Crystal record: PbB2Te4 (I422)

This crystal was modelled from PbB2Se4 (I422; itself a constructed crystal) by replacing Se by Te.

Structure relaxed by PBEsol in the program GPAW. Relaxed separately: the hybrid HSE06 (VASP), the machine-learned potential MACE-MPA-0 and r2SCAN (VASP).

Computing times, on virtual CPUs of a shared Intel Xeon server
Method | k-points | One run
PBEsol (GPAW) | 6×6×6 | 70 s on 2 CPUs
r2SCAN (VASP) | 6×6×6 | not given
TASK (VASP) | 6×6×6 | not given
RS-DDH (VASP) | 3×3×3 | not given
HSE06 (VASP) | 3×3×3 | not given
MACE-MPA-0 | n/a | under 1 s on 1 CPU
One run is the wall time to compute the 7-atom cell from scratch, at fixed geometry with those k-points, plus any analysis of its bands, orbitals and charges, which differs between methods. One run of RS-DDH (VASP) leaves out the run for its permittivity. Semilocal runs correct the energies, forces and stresses of HSE06 (VASP) for a coarse k-mesh, and a single run's time leaves them out.

Spin-orbit coupling is left out of the properties listed below, though the crystal holds Pb and Te. The HSE06 k-mesh is coarse, which can put its gap about 0.05 eV off.

The crystal is tetragonal (I422). Its primitive cell in extended XYZ format, in Å:
7
Lattice="-3.9159 3.9159 3.0009 3.9159 -3.9159 3.0009 3.9159 3.9159 -3.0009" pbc="T T T"
B 0 3.916 0
B 3.916 0 0
Te 1.206 5.122 1.5
Te 2.71 1.206 1.5
Te -1.206 2.71 1.5
Te 5.122 -1.206 1.5
Pb 0 0 0

B has 4 Te at 2.27 Å.

Property | Method and value
Band gap (eV) | PBEsol gives 0.71, HSE06 gives 1.41, r2SCAN gives 1.02
Formation energy (eV/atom) | PBEsol gives 0.143, HSE06 gives 0.081, MACE-MPA-0 gives 0.120, r2SCAN gives 0.076
Volume per atom (Å³) | PBEsol gives 26.29, HSE06 gives 27.50, MACE-MPA-0 gives 28.75, r2SCAN gives 27.84
Bulk modulus (GPa) | PBEsol gives 38, MACE-MPA-0 gives 31, r2SCAN gives 35
Harmonic-mean hole mass (m_e) | PBEsol gives 0.30, HSE06 gives 0.32, r2SCAN gives 0.34
Shear modulus (GPa) | PBEsol gives 21, MACE-MPA-0 gives 17, r2SCAN gives 19

In PBEsol the gap is indirect; the valence edge is mainly Te p; the conduction edge is mainly Te p and B s.

At 0 K, PBEsol finds no imaginary vibration at the zone centre, though local-orbital WC in the program SIESTA finds a vibration that is very soft or unstable. In PBEsol it is unstable against its elements.